Relaxed point defects in Bi2Ge2S5 (P-3m1)

Each is one defect in a periodic cell, named by the atoms that it adds and removes. Nearby atoms may have rearranged, and its site needn't be the most stable one. Unless it was free, the lattice is the bulk crystal's, which may come from another functional.

Bi in place of one Ge atom (Bi15Ge13S35, atomic moments summing to 0.6 μB), relaxed in HSE06:
63
Lattice="7.8499 6.7982 0 -1.9625 10.1973 0 0 0 15.658" pbc="T T T"
S 0.149 6.891 0.028
S 5.681 10.161 0.014
Ge 0.055 8.941 1.446
Ge 3.835 9.021 1.395
Bi -0.017 2.24 1.48
Ge 1.846 5.658 1.493
Ge 5.71 12.481 1.514
Ge 5.899 5.491 1.645
Ge 1.972 12.536 1.633
S 4.033 4.471 3.003
S 0.082 4.571 3.017
S 0.183 11.453 3.013
S 3.987 11.462 3.019
S 5.824 14.71 3.003
S 5.864 7.846 3.08
S 1.934 7.905 3.151
Bi 3.947 6.796 4.936
Bi -1.949 10.195 4.892
Bi 1.99 10.154 4.915
Bi 5.903 10.19 4.923
Bi 1.997 3.397 4.995
Bi 0.043 6.796 4.972
Bi 3.96 13.562 4.993
S 0.033 2.258 6.383
S 1.961 5.697 6.426
S 6.011 5.732 6.383
S 0.082 9.083 6.381
S 3.992 9.052 6.375
S 5.899 12.398 6.426
S 1.984 12.452 6.428
S 3.956 4.594 9.241
S -0.009 11.312 9.226
S 0.003 4.61 9.253
S 1.936 7.949 9.281
S 5.801 7.925 9.253
S 3.919 11.358 9.269
S 5.928 14.745 9.254
Bi 1.958 3.404 10.675
Bi -0.033 6.799 10.733
Bi 3.917 6.802 10.686
Bi 7.825 6.786 10.71
Bi 1.904 10.22 10.7
Bi 5.86 10.223 10.708
Bi 3.907 13.603 10.736
S 0.072 2.332 12.607
S 5.918 5.677 12.628
S -0.041 9.206 12.576
S 4.002 9.151 12.62
S 5.865 12.42 12.613
S 1.997 12.552 12.585
S 1.923 5.514 12.651
Ge 0.091 4.426 13.985
Ge 3.814 4.429 14.017
Ge 5.655 7.942 14.112
Ge -0.137 11.179 14.064
Ge 3.931 11.27 14.075
Ge 5.751 14.732 14.104
Ge 1.933 7.949 14.259
S 2.045 3.545 15.65
S 3.886 6.976 15.593
S -1.84 10.099 15.58
S 1.958 10.06 15.632
S 4.055 13.635 15.64

One interstitial Ge atom (Bi14Ge15S35, charge +2), relaxed in r2SCAN+rVV10:
64
Lattice="7.8499 6.7982 0 -1.9625 10.1973 0 0 0 15.658" pbc="T T T"
S 1.918 3.233 0.036
S 4.101 6.9 0.017
S -0.177 6.844 0.068
Ge 0.064 2.344 1.408
Ge 5.838 5.722 1.412
Ge 0.009 9.024 1.409
Ge 6 12.574 1.53
Ge 1.922 5.606 1.635
Ge 3.848 8.865 1.62
Ge 1.871 12.518 1.629
S 3.854 4.488 2.995
S 0.086 4.615 2.972
S 2.019 7.838 2.969
S 0.153 11.401 3.04
S 5.723 7.946 3.062
S 5.881 14.55 3.064
S 3.856 11.311 3.175
Bi 5.882 16.984 4.528
Bi 1.986 10.238 4.935
Bi 5.816 10.174 4.908
Bi 3.946 13.518 4.902
Bi 2.011 3.411 4.992
Bi -0.018 6.729 5.024
Bi 3.887 6.816 5.012
S 0.01 2.114 6.286
S 6.028 5.733 6.29
S -0.14 9.1 6.338
S 1.973 5.639 6.528
S 3.988 9.063 6.464
S 1.951 12.42 6.464
S 5.88 12.447 6.455
Ge -1.957 10.193 7.832
S 3.917 11.344 9.129
S 0.007 4.541 9.197
S 3.934 4.571 9.193
S 1.912 7.929 9.193
S 6.027 7.89 9.321
S -0.14 11.248 9.364
S 5.881 14.878 9.363
Bi 5.908 10.259 10.635
Bi 1.939 3.475 10.747
Bi 0.072 6.826 10.739
Bi 3.911 6.763 10.726
Bi 2.006 10.181 10.651
Bi 3.878 13.589 10.658
Bi 0.009 0.02 11.131
S 2.029 5.672 12.476
S 0.01 2.433 12.598
S 5.742 5.578 12.611
S 0.163 9.034 12.591
S 3.868 9.148 12.683
S 5.809 12.379 12.682
S 2.039 12.504 12.656
Ge 4.023 4.496 14.026
Ge 2.034 8.137 14.035
Ge 3.964 11.429 14.02
Ge -0.112 4.443 14.133
Ge 5.887 8.002 14.238
Ge 0.041 11.294 14.243
Ge 5.825 14.67 14.25
S 1.788 10.087 15.638
S 6.068 10.14 15.587
S 3.971 13.754 15.615
S -1.96 10.194 15.655

One interstitial Ge atom (Bi14Ge15S35, charge +4), loosely relaxed in r2SCAN+rVV10:
64
Lattice="7.8499 6.7982 0 -1.9625 10.1973 0 0 0 15.658" pbc="T T T"
S -0.057 6.741 0.006
S 7.698 6.87 0.014
S 1.945 9.984 0.018
S 3.91 6.791 0.073
Ge 2.066 5.662 1.384
Ge 5.864 5.729 1.368
Ge 3.879 8.946 1.389
Ge 5.91 12.492 1.354
Ge -0.078 2.032 1.526
Ge 0.23 9.025 1.457
Ge 1.873 12.672 1.463
S -0.017 11.351 2.911
S 3.901 4.454 2.971
S 5.956 7.943 2.988
S 1.957 7.956 2.98
S -0.016 4.612 3.195
S 3.988 11.294 3.204
S 5.792 14.642 3.194
Bi 1.984 3.467 4.728
Bi 7.783 6.756 4.749
Bi 2.014 10.138 4.734
Bi 0.017 6.67 4.883
Bi 5.778 10.238 4.865
Bi 4.031 13.65 4.891
Bi 3.936 6.797 5.037
S 2.024 5.61 6.405
S 5.939 5.731 6.412
S 3.857 9.051 6.401
S 5.912 12.453 6.403
S 0.164 2.197 6.501
S -0.041 9.202 6.538
S 1.845 12.318 6.528
Ge 0 11.313 7.243
S -0.005 4.606 9.164
S 3.894 4.564 9.205
S 1.944 7.949 9.202
S 5.847 7.925 9.2
S 3.939 11.305 9.187
S 5.79 14.717 9.19
S -0.023 11.345 9.427
Bi -0.017 6.852 10.61
Bi 5.926 10.202 10.593
Bi 3.875 13.572 10.64
Bi 3.921 6.809 10.725
Bi 1.958 3.6 10.775
Bi 7.674 6.703 10.785
Bi 2.102 10.125 10.788
S 1.92 5.623 12.594
S 5.924 5.702 12.581
S 0.032 9.134 12.647
S 3.894 9.112 12.606
S 1.842 12.483 12.641
S 0.012 2.23 12.674
S 5.871 12.473 12.684
Ge 3.791 4.418 14.048
Ge 0.004 11.321 13.952
Ge -0.058 4.558 14.11
Ge 6.05 7.915 14.079
Ge 1.983 8.108 14.052
Ge 4.101 11.386 14.126
Ge 5.902 14.623 14.1
S 2.109 3.516 15.636
S 5.839 10.296 15.609
S 4.015 13.619 15.651

One interstitial Ge atom (Bi14Ge15S35), loosely relaxed in r2SCAN+rVV10:
64
Lattice="7.8499 6.7982 0 -1.9625 10.1973 0 0 0 15.658" pbc="T T T"
S 1.859 3.603 0.001
S 3.931 13.521 0.028
S 3.903 6.599 0.069
Ge 5.795 5.657 1.28
Ge -0.012 2.839 1.364
Ge -1.109 10.71 1.368
Ge 5.772 12.484 1.393
Ge 2.234 5.603 1.575
Ge 0.004 8.458 1.725
Ge 3.977 9.066 1.686
Ge 2.128 12.466 1.742
S 3.936 11.288 3.03
S 0.023 4.381 3.102
S 3.907 4.502 3.073
S 5.69 7.999 3.139
S 6.044 14.383 3.051
S 1.999 7.951 3.164
S 0.372 11.442 3.341
Bi -1.888 10.186 4.609
Bi 5.926 10.109 5.013
Bi 2.026 3.401 5.054
Bi 0.068 6.72 5.149
Bi 3.948 6.781 5.094
Bi 2.045 10.14 5.108
Bi 3.997 13.537 5.111
S 0.03 2.063 6.332
S 6.068 5.678 6.337
S -0.042 9.062 6.391
S 4.08 8.981 6.59
S 2.04 12.467 6.565
S 5.921 12.464 6.587
S 2.004 5.661 6.651
S -0.085 4.463 9.116
S 1.913 8.03 9.079
S -0.148 11.363 9.143
S 3.842 11.37 9.139
S 3.817 4.491 9.16
S 5.862 7.858 9.159
S 5.861 14.806 9.157
Bi 1.876 3.403 10.598
Bi -0.045 6.842 10.566
Bi 3.84 6.835 10.558
Bi 7.79 6.808 10.642
Bi 1.915 10.236 10.584
Bi 5.827 10.217 10.619
Bi 3.855 13.607 10.671
S 5.947 12.452 12.345
S 5.68 5.678 12.476
S 3.699 9.071 12.468
S -0.173 2.349 12.615
S 1.927 5.664 12.577
S -0.002 8.953 12.584
S 2.002 12.513 12.567
Ge -0.029 4.546 13.894
Ge 3.872 4.669 13.878
Ge 1.883 8.111 13.91
Ge 5.855 8.068 13.948
Ge 3.712 11.445 13.999
Ge 5.926 14.622 13.994
Ge 0.042 11.381 14.794
S 7.31 6.539 15.226
S 2.11 10.36 15.529
S -0.215 6.861 15.601
S 5.977 10.068 15.655

One interstitial Ge atom (Bi14Ge15S35, charge +3, atomic moments summing to 0.7 μB), loosely relaxed in r2SCAN+rVV10:
64
Lattice="7.8499 6.7982 0 -1.9625 10.1973 0 0 0 15.658" pbc="T T T"
S -0.037 6.778 0.004
S 3.914 6.796 0.027
S 7.763 6.842 0.002
S 1.945 10.072 0.018
S 3.956 13.597 0.003
Ge 2.015 5.664 1.403
Ge 5.885 5.718 1.397
Ge 3.904 9.008 1.403
Ge 0.136 9.059 1.444
Ge 5.893 12.495 1.409
Ge -0.038 2.161 1.503
Ge 1.944 12.566 1.489
S -0.009 11.338 2.924
S 3.923 4.479 2.969
S 1.967 7.94 2.968
S 5.935 7.927 2.977
S -0.005 4.564 3.073
S 3.96 11.315 3.067
S 5.823 14.648 3.083
Bi 1.992 3.473 4.703
Bi 7.794 6.753 4.717
Bi 2.02 10.145 4.701
Bi 0.019 6.711 4.846
Bi 5.821 10.225 4.86
Bi 4.008 13.622 4.877
Bi 3.942 6.796 4.974
S 0.108 2.189 6.415
S 2 5.622 6.357
S 5.94 5.692 6.364
S 0.005 9.129 6.43
S 3.891 9.07 6.356
S 1.894 12.37 6.435
S 5.931 12.45 6.367
Ge 0.013 11.306 7.253
S 3.875 4.549 9.225
S 0.002 4.583 9.217
S 5.864 7.924 9.225
S 1.933 7.967 9.23
S 3.909 11.299 9.224
S 5.81 14.735 9.224
S -0.041 11.347 9.494
Bi 5.922 10.207 10.643
Bi 3.913 6.813 10.693
Bi -0.029 6.855 10.653
Bi 3.88 13.568 10.665
Bi 1.96 3.581 10.832
Bi 7.682 6.713 10.842
Bi 2.078 10.137 10.841
S 1.936 5.656 12.631
S 5.878 5.674 12.618
S 3.906 9.091 12.632
S -0.006 2.248 12.683
S -0.001 9.097 12.674
S 1.91 12.478 12.677
S 5.857 12.473 12.667
Ge -0.001 11.336 14.026
Ge -0.027 4.537 14.136
Ge 3.839 4.468 14.123
Ge 5.987 7.927 14.131
Ge 1.979 8.045 14.116
Ge 4.033 11.383 14.113
Ge 5.898 14.674 14.109
S 2.029 3.461 15.645
S 5.876 10.225 15.629

One interstitial Ge atom (Bi14Ge15S35, charge +4), relaxed in HSE06:
64
Lattice="7.8499 6.7982 0 -1.9625 10.1973 0 0 0 15.658" pbc="T T T"
S 7.677 6.81 0.021
S 1.979 9.953 0.018
S 3.904 6.762 0.077
Ge 5.887 5.703 1.349
Ge 5.908 12.491 1.336
Ge 2.099 5.623 1.377
Ge 3.832 8.909 1.385
Ge -0.056 2.022 1.526
Ge 0.232 9.033 1.45
Ge 1.788 12.614 1.491
S 0.007 11.369 2.82
S 3.875 4.396 2.982
S 1.96 7.991 2.968
S 6.019 7.975 3.015
S -0.018 4.577 3.2
S 3.988 11.295 3.217
S 5.816 14.65 3.201
Bi 1.988 3.47 4.746
Bi 2.034 10.121 4.745
Bi 0.01 6.643 4.838
Bi 7.781 6.751 4.762
Bi 5.786 10.241 4.83
Bi 4.055 13.627 4.852
Bi 3.942 6.789 4.964
S 2.06 5.603 6.34
S 5.94 5.757 6.349
S 3.839 9.018 6.34
S 5.932 12.469 6.354
S 0.167 2.17 6.497
S -0.025 9.194 6.525
S 1.836 12.307 6.509
Ge 0.004 11.294 7.234
S -0.016 4.649 9.224
S 3.982 11.344 9.233
S 3.899 4.583 9.265
S 5.845 7.933 9.264
S 1.928 7.951 9.268
S 5.783 14.715 9.255
S -0.02 11.348 9.409
Bi 5.922 10.226 10.639
Bi -0.033 6.867 10.663
Bi 3.88 13.571 10.673
Bi 1.953 3.601 10.783
Bi 7.676 6.729 10.8
Bi 3.912 6.822 10.759
Bi 2.09 10.144 10.797
S 1.931 5.611 12.595
S 5.916 5.749 12.598
S 3.884 9.139 12.621
S 0.105 9.207 12.622
S 1.799 12.503 12.636
S 0.017 2.183 12.676
S 5.853 12.45 12.69
Ge 0.004 11.342 13.891
Ge 3.752 4.443 14.04
Ge 1.958 8.117 14.024
Ge -0.116 4.602 14.139
Ge 6.067 7.867 14.059
Ge 4.098 11.335 14.127
Ge 5.845 14.606 14.167
S 2.1 3.551 15.646
S -0.071 6.716 15.641
S 5.822 10.361 15.6
S 4.089 13.682 15.629

One interstitial Ge atom (Bi14Ge15S35, charge +3, atomic moments summing to 0.7 μB), relaxed in HSE06:
64
Lattice="7.8499 6.7982 0 -1.9625 10.1973 0 0 0 15.658" pbc="T T T"
S -0.058 6.71 0.002
S 7.659 6.838 0.014
S 1.994 9.981 0.02
S 4.043 13.635 0.003
S 3.894 6.783 0.053
Ge 2.055 5.647 1.378
Ge 5.883 5.746 1.361
Ge 3.862 8.985 1.377
Ge 5.912 12.539 1.412
Ge -0.054 2.082 1.544
Ge 0.213 9.058 1.472
Ge 1.905 12.622 1.508
S 0.001 11.333 2.864
S 3.899 4.403 2.973
S 6 7.946 2.98
S 1.938 7.987 2.958
S -0.03 4.54 3.126
S 3.939 11.324 3.115
S 5.845 14.621 3.106
Bi 1.975 3.475 4.713
Bi 2.039 10.149 4.712
Bi 5.826 16.926 4.731
Bi 0 6.692 4.818
Bi 5.824 10.245 4.821
Bi 4.022 13.598 4.856
Bi 3.944 6.798 4.956
S 2.032 5.612 6.312
S 5.928 5.717 6.325
S 3.861 9.035 6.316
S 5.937 12.452 6.336
S 0.107 2.157 6.39
S -0.017 9.133 6.425
S 1.876 12.357 6.416
Ge 0.011 11.29 7.215
S -0.019 4.615 9.248
S 3.899 4.568 9.286
S 1.927 7.943 9.292
S 5.847 7.932 9.293
S 3.948 11.306 9.261
S 5.799 14.705 9.268
S -0.04 11.344 9.439
Bi -0.028 6.851 10.669
Bi 5.913 10.219 10.656
Bi 3.89 13.583 10.696
Bi 1.959 3.575 10.811
Bi 7.691 6.719 10.849
Bi 3.919 6.815 10.771
Bi 2.07 10.15 10.826
S 1.929 5.608 12.623
S 5.911 5.679 12.59
S 3.875 9.12 12.625
S 0.019 2.189 12.684
S 0.046 9.162 12.663
S 1.826 12.482 12.665
S 5.853 12.473 12.704
Ge 0 11.342 13.928
Ge 3.772 4.473 14.078
Ge 6.041 7.969 14.129
Ge 1.996 8.102 14.076
Ge 5.836 14.643 14.135
Ge -0.031 4.607 14.18
Ge 4.11 11.373 14.154
S 2.076 3.562 15.636
S 5.841 10.249 15.592

One interstitial Ge atom (Bi14Ge15S35, charge +2), relaxed in HSE06:
64
Lattice="7.8499 6.7982 0 -1.9625 10.1973 0 0 0 15.658" pbc="T T T"
S 1.896 3.146 0.036
S 4.168 6.908 0.025
S -0.194 6.942 0.083
Ge 0.032 2.317 1.401
Ge 5.871 5.698 1.372
Ge 0.012 9.014 1.402
Ge 5.982 12.61 1.542
Ge 3.929 8.846 1.592
Ge 1.829 12.535 1.635
Ge 1.937 5.641 1.687
S 2.043 7.803 2.944
S 3.818 4.494 2.993
S 0.089 4.635 2.958
S 5.715 8.012 3.067
S 0.187 11.457 3.057
S 5.853 14.493 3.063
S 3.886 11.334 3.196
Bi 5.888 16.983 4.522
Bi 5.807 10.177 4.882
Bi 1.983 10.258 4.903
Bi 3.967 13.508 4.896
Bi 2.018 3.4 4.957
Bi -0.019 6.737 4.989
Bi 3.899 6.831 4.978
S 0.008 2.064 6.227
S 6.06 5.765 6.236
S -0.163 9.124 6.277
S 3.978 9.071 6.406
S 1.941 12.403 6.411
S 5.889 12.462 6.408
S 1.98 5.663 6.453
Ge -1.957 10.194 7.826
S 0 4.524 9.242
S 3.951 4.594 9.244
S 3.909 11.328 9.203
S 1.917 7.926 9.251
S 6.049 7.867 9.381
S -0.169 11.222 9.417
S 5.884 14.928 9.426
Bi 1.995 10.163 10.681
Bi 5.906 10.259 10.666
Bi 3.871 13.596 10.694
Bi 1.923 3.494 10.752
Bi 3.904 6.74 10.757
Bi 0.087 6.818 10.771
Bi 0.005 0.013 11.134
S 2 5.65 12.462
S 0.037 2.499 12.595
S 5.705 5.534 12.599
S 0.175 8.973 12.584
S 3.85 9.188 12.713
S 5.805 12.357 12.696
S 2.076 12.5 12.663
Ge 4.058 4.469 14.022
Ge 3.948 11.376 13.971
Ge -0.103 4.397 14.106
Ge 1.96 8.154 14.062
Ge 5.87 7.996 14.245
Ge 0.013 11.312 14.284
Ge 5.858 14.691 14.26
S 1.722 10.083 15.627
S 6.082 10.052 15.575
S 3.995 13.843 15.618
S -1.96 10.194 15.656

One interstitial Ge atom (Bi14Ge15S35, charge +1, atomic moments summing to 0.5 μB), relaxed in HSE06:
64
Lattice="7.8499 6.7982 0 -1.9625 10.1973 0 0 0 15.658" pbc="T T T"
S 1.888 3.142 0.034
S 4.161 6.915 0.021
S -1.96 10.195 -0.001
S -0.19 6.944 0.071
Ge 0.033 2.3 1.398
Ge 5.867 5.716 1.375
Ge 0.036 8.993 1.42
Ge 5.964 12.617 1.541
Ge 3.922 8.838 1.579
Ge 1.845 12.556 1.646
Ge 1.911 5.645 1.663
S 2.016 7.807 2.917
S 3.817 4.509 2.98
S 0.091 4.638 2.96
S 5.689 7.995 3.08
S 0.213 11.452 3.055
S 5.841 14.493 3.069
S 3.902 11.351 3.188
Bi 7.847 6.803 4.511
Bi 1.988 10.232 4.914
Bi 5.811 10.185 4.879
Bi 3.953 13.516 4.903
Bi 2.022 3.395 4.954
Bi -0.01 6.738 4.99
Bi 3.872 6.827 4.992
S 0.015 2.071 6.224
S 6.07 5.79 6.228
S -0.147 9.124 6.276
S 3.999 9.078 6.417
S 1.926 12.385 6.419
S 5.882 12.467 6.413
S 1.956 5.644 6.468
Ge -1.957 10.195 7.826
S 0.007 4.523 9.24
S 3.963 4.611 9.238
S 1.896 7.917 9.24
S 3.933 11.349 9.188
S 6.037 7.869 9.381
S -0.178 11.202 9.426
S 5.878 14.924 9.429
Bi 1.934 3.481 10.749
Bi 3.904 6.767 10.745
Bi 2.02 10.168 10.665
Bi 5.899 10.257 10.667
Bi 3.868 13.602 10.698
Bi 0.079 6.812 10.774
Bi -1.956 10.196 11.142
S 1.985 5.638 12.467
S 0.049 2.501 12.587
S 5.68 5.541 12.601
S 0.199 8.992 12.571
S 3.874 9.186 12.739
S 5.803 12.356 12.695
S 2.079 12.487 12.673
Ge 4.043 4.444 14.009
Ge 3.972 11.367 13.991
Ge -0.081 4.386 14.109
Ge 1.965 8.158 14.075
Ge 5.85 8.01 14.233
Ge 0.014 11.283 14.286
Ge 5.854 14.704 14.262
S 1.729 10.078 15.632
S 6.08 10.05 15.587
S 4.003 13.847 15.62

One interstitial Ge atom (Bi14Ge15S35), relaxed in HSE06:
64
Lattice="7.8499 6.7982 0 -1.9625 10.1973 0 0 0 15.658" pbc="T T T"
S 1.852 3.604 0.013
S 6 10.079 0.011
S 3.932 13.527 0.034
S 3.919 6.564 0.05
Ge 5.813 5.616 1.245
Ge 0 2.854 1.348
Ge -1.126 10.719 1.355
Ge 5.794 12.505 1.379
Ge 2.251 5.591 1.564
Ge 0.015 8.468 1.72
Ge 3.966 9.085 1.722
Ge 2.127 12.451 1.722
S 3.905 4.492 3.048
S 3.928 11.268 3.023
S 6.059 14.394 3.033
S 0.024 4.375 3.072
S 5.688 8.019 3.136
S 2.007 7.962 3.158
S 0.369 11.435 3.323
Bi -1.887 10.182 4.59
Bi 2.038 3.392 5.01
Bi 5.935 10.087 4.98
Bi 0.066 6.728 5.125
Bi 3.952 6.776 5.058
Bi 2.044 10.138 5.072
Bi 4.014 13.537 5.079
S 0.041 2.056 6.274
S 6.069 5.673 6.282
S -0.049 9.053 6.333
S 4.09 8.971 6.531
S 2.063 12.482 6.501
S 5.925 12.481 6.537
S 2.003 5.669 6.591
S 1.905 8.028 9.132
S -0.081 4.462 9.179
S 3.793 4.485 9.22
S 5.854 7.854 9.208
S -0.161 11.367 9.195
S 3.829 11.359 9.19
S 5.852 14.82 9.223
Bi 1.868 3.401 10.637
Bi 3.836 6.831 10.595
Bi -0.058 6.855 10.605
Bi 1.913 10.24 10.611
Bi 5.831 10.229 10.645
Bi 7.78 6.815 10.668
Bi 3.84 13.599 10.712
S 5.939 12.447 12.366
S 5.662 5.673 12.501
S 3.684 9.076 12.48
S -0.188 2.362 12.631
S 1.924 5.676 12.595
S 0 8.936 12.601
S 2.011 12.493 12.563
Ge -0.032 4.548 13.905
Ge 3.878 4.684 13.898
Ge 1.895 8.108 13.904
Ge 5.858 8.09 13.978
Ge 3.69 11.434 13.999
Ge 5.938 14.62 14.003
Ge 0.041 11.387 14.801
S 7.312 6.544 15.213
S 2.101 10.369 15.525
S -0.231 6.856 15.604

Ge in place of one Bi atom (Bi13Ge15S35, charge -1), relaxed in r2SCAN+rVV10:
63
Lattice="7.8499 6.7982 0 -1.9625 10.1973 0 0 0 15.658" pbc="T T T"
S 1.862 3.447 0.013
S 0.092 6.914 0.017
Ge -0.045 2.326 1.478
Ge 1.943 5.644 1.52
Ge 5.86 5.571 1.497
Ge 0.097 9.002 1.47
Ge 4.055 9.004 1.669
Ge 1.876 12.411 1.684
Ge 5.821 12.52 1.705
S 3.931 4.47 3.022
S -0.031 4.559 3.026
S 2.032 7.939 3.043
S 5.816 8.056 3.044
S 0.167 11.42 3.037
S 5.819 14.536 3.033
S 3.953 11.344 3.057
Bi 3.986 6.785 4.945
Bi 1.95 3.346 4.959
Bi 0.013 6.834 4.957
Bi 5.908 10.136 4.99
Ge -1.941 10.182 5.035
Bi 1.913 10.205 4.984
Bi 3.982 13.622 5.002
S 0.021 2.065 6.352
S 2.002 5.686 6.404
S 6.087 5.763 6.365
S 3.936 9.027 6.435
S -0.119 9.146 6.375
S 1.941 12.463 6.456
S 5.951 12.489 6.452
S 0.026 4.574 9.212
S 3.888 4.588 9.216
S 1.901 7.906 9.221
S 5.843 7.915 9.22
S -0.058 11.344 9.229
S 3.902 11.337 9.158
S 5.908 14.771 9.222
Bi 1.949 3.431 10.727
Bi 0.003 6.795 10.718
Bi 3.894 6.796 10.708
Bi 7.84 6.806 10.706
Bi 1.951 10.226 10.683
Bi 5.858 10.212 10.672
Bi 3.92 13.592 10.679
S -0.033 2.342 12.596
S 1.949 5.633 12.604
S 5.841 5.588 12.59
S 0.037 9.144 12.588
S 3.966 9.219 12.589
S 2.036 12.423 12.572
S 5.76 12.434 12.589
Ge 3.938 11.334 13.865
Ge 0.081 4.367 14.134
Ge 3.977 4.643 14.141
Ge 1.83 7.942 14.219
Ge 5.933 8.002 14.187
Ge 0.02 11.164 14.172
Ge 5.743 14.783 14.176
S 3.947 6.748 15.65
S 6.017 10.01 15.631
S 1.756 10.096 15.644
S 3.983 13.845 15.637
S 5.885 16.988 15.604

Ge in place of one Bi atom (Bi13Ge15S35, charge +1), loosely relaxed in r2SCAN+rVV10:
63
Lattice="7.8499 6.7982 0 -1.9625 10.1973 0 0 0 15.658" pbc="T T T"
S 3.912 6.789 0.043
S 5.936 9.863 0.021
S -1.903 10.156 0.017
S 0.173 7.06 0.09
S 3.577 13.49 0.103
Ge -0.169 2.056 1.43
Ge 5.729 5.71 1.518
Ge 1.932 5.935 1.524
Ge 4.123 8.932 1.475
Ge -0.173 9.063 1.487
Ge 1.821 12.675 1.486
Ge 5.96 12.478 1.742
S 5.813 7.871 2.916
S 5.958 14.572 2.933
S 4.006 4.523 3.035
S 2.05 7.804 3.142
S -0.024 4.645 3.151
S 4.157 11.396 3.168
S -0.688 10.963 3.72
Bi 3.961 6.837 4.914
Bi 1.922 10.274 4.909
Bi 4.055 13.621 4.878
Bi 1.971 3.38 4.958
Bi 0.024 6.791 4.951
Bi 5.927 10.166 4.967
Ge -1.554 10.422 5.712
S 6.401 5.939 6.221
S 2.034 5.639 6.399
S 3.865 9.088 6.365
S 5.934 12.368 6.436
S 2.052 12.492 6.354
S 0.124 9.187 6.605
S 0.176 2.252 6.668
S 0.01 4.538 9.144
S 3.833 11.289 9.134
S 3.923 4.585 9.178
S 2.043 7.921 9.171
S 5.822 7.874 9.196
S 0.009 11.303 9.207
S 5.856 14.754 9.163
Bi 1.933 3.445 10.626
Bi 0.002 6.797 10.631
Bi 7.825 6.799 10.637
Bi 1.964 10.181 10.62
Bi 5.842 10.224 10.628
Bi 3.919 13.619 10.622
Bi 3.923 6.808 10.692
S 1.827 5.569 12.543
S 5.95 12.473 12.478
S -0.069 2.397 12.569
S 5.975 5.529 12.553
S -0.123 8.963 12.615
S 4.016 9.147 12.59
S 1.992 12.446 12.618
Ge -0.01 4.595 13.82
Ge 5.862 14.811 13.887
Ge 5.819 8.085 14
Ge 3.684 11.363 14.104
Ge 3.881 4.392 14.192
Ge 1.817 8.103 14.196
Ge 0.029 11.404 14.186
S 1.895 10.238 15.478
S 2.015 3.304 15.602

Ge in place of one Bi atom (Bi13Ge15S35, atomic moments summing to 0.7 μB), relaxed in r2SCAN+rVV10:
63
Lattice="7.8499 6.7982 0 -1.9625 10.1973 0 0 0 15.658" pbc="T T T"
S -0.094 6.843 0.013
S 5.87 16.865 0.024
Ge 2.035 5.452 1.547
Ge 6.064 5.542 1.485
Ge -0.104 8.942 1.467
Ge 5.869 12.496 1.461
Ge -0.117 2.232 1.631
Ge 3.885 8.925 1.631
Ge 1.874 12.276 1.6
S 0.018 4.464 3.032
S 5.921 8.003 2.971
S 0.042 11.396 2.987
S 5.924 14.758 2.979
S 3.882 4.501 3.064
S 2.086 8.017 3.057
S 3.888 11.334 3.068
Bi 1.975 3.345 4.92
Bi 3.966 6.767 4.939
Bi 5.911 10.11 4.933
Bi 1.937 10.193 4.93
Bi 3.964 13.579 4.937
Bi 0.009 6.808 4.96
Ge 5.887 16.942 5.101
S 0.013 2.037 6.321
S 2.014 5.712 6.415
S 6.086 5.749 6.36
S -0.172 9.133 6.361
S 3.899 9.068 6.414
S 2.03 12.518 6.415
S 5.966 12.458 6.399
S -0.015 4.592 9.217
S 3.912 4.576 9.199
S 1.873 7.977 9.182
S 5.883 7.992 9.173
S 0.005 11.434 9.205
S 3.954 11.446 9.197
S 5.853 14.758 9.224
Bi 3.918 6.822 10.644
Bi 1.955 3.413 10.726
Bi -0.034 6.821 10.694
Bi 7.819 6.845 10.699
Bi 1.939 10.227 10.662
Bi 5.89 10.215 10.696
Bi 3.907 13.6 10.708
S 0.077 9.22 12.55
S -0.053 2.324 12.591
S 2.04 5.773 12.63
S 5.88 5.851 12.564
S 5.852 12.441 12.603
S 1.896 12.488 12.621
S 3.911 9.102 12.675
Ge 0.118 11.173 14.047
Ge -0.151 4.432 14.131
Ge 3.733 4.521 14.136
Ge 2.056 7.839 14.144
Ge 5.848 7.778 14.051
Ge 3.939 11.219 14.152
Ge 5.884 14.626 14.224
S 2.01 3.564 15.633
S 3.868 6.821 15.628
S 1.948 10.243 15.62
S 5.919 10.372 15.624
S 4.109 13.664 15.653

Ge in place of one Bi atom (Bi13Ge15S35, charge +1), relaxed in HSE06:
63
Lattice="7.8499 6.7982 0 -1.9625 10.1973 0 0 0 15.658" pbc="T T T"
S -1.818 10.234 0.031
S 3.889 6.829 0.081
S 0.185 7.083 0.086
S 3.572 13.453 0.088
Ge -0.191 2.045 1.43
Ge 4.107 8.894 1.443
Ge 1.834 12.632 1.442
Ge 5.66 5.682 1.523
Ge 1.954 5.93 1.494
Ge -0.165 9.048 1.505
Ge 5.962 12.488 1.75
S 5.808 7.864 2.876
S 5.981 14.576 2.923
S 4.035 4.554 2.997
S 2.047 7.78 3.132
S -0.03 4.688 3.175
S 4.182 11.464 3.178
S -0.687 10.977 3.689
Bi 1.974 3.378 4.94
Bi 0.036 6.769 4.923
Bi 3.947 6.85 4.873
Bi 5.902 10.192 4.922
Bi 1.911 10.284 4.884
Bi 4.075 13.627 4.855
Ge -1.544 10.446 5.676
S 6.415 5.98 6.162
S 3.853 9.098 6.308
S 2.059 12.507 6.305
S 2.037 5.622 6.355
S 5.93 12.366 6.391
S 0.208 2.287 6.612
S 0.148 9.252 6.567
S 0.015 4.526 9.2
S 2.054 7.925 9.244
S 3.827 11.271 9.19
S 5.867 14.778 9.211
S 3.896 4.589 9.26
S 5.817 7.878 9.268
S 0.009 11.306 9.255
Bi 1.953 10.187 10.625
Bi 3.914 13.628 10.649
Bi 1.912 3.432 10.671
Bi -0.003 6.774 10.661
Bi 3.91 6.805 10.75
Bi 7.819 6.782 10.669
Bi 5.824 10.212 10.652
S 6.006 5.504 12.532
S 5.961 12.502 12.513
S -0.106 2.43 12.601
S 1.8 5.574 12.562
S -0.126 8.934 12.639
S 4.03 9.16 12.592
S 2.035 12.477 12.627
Ge -0.025 4.578 13.836
Ge 5.869 14.737 13.847
Ge 5.824 8.111 13.995
Ge 3.678 11.326 14.113
Ge 3.877 4.279 14.154
Ge 1.786 8.086 14.192
Ge -0.019 11.345 14.246
S 1.891 10.252 15.467
S 2.054 3.276 15.586
S 5.92 9.854 15.655
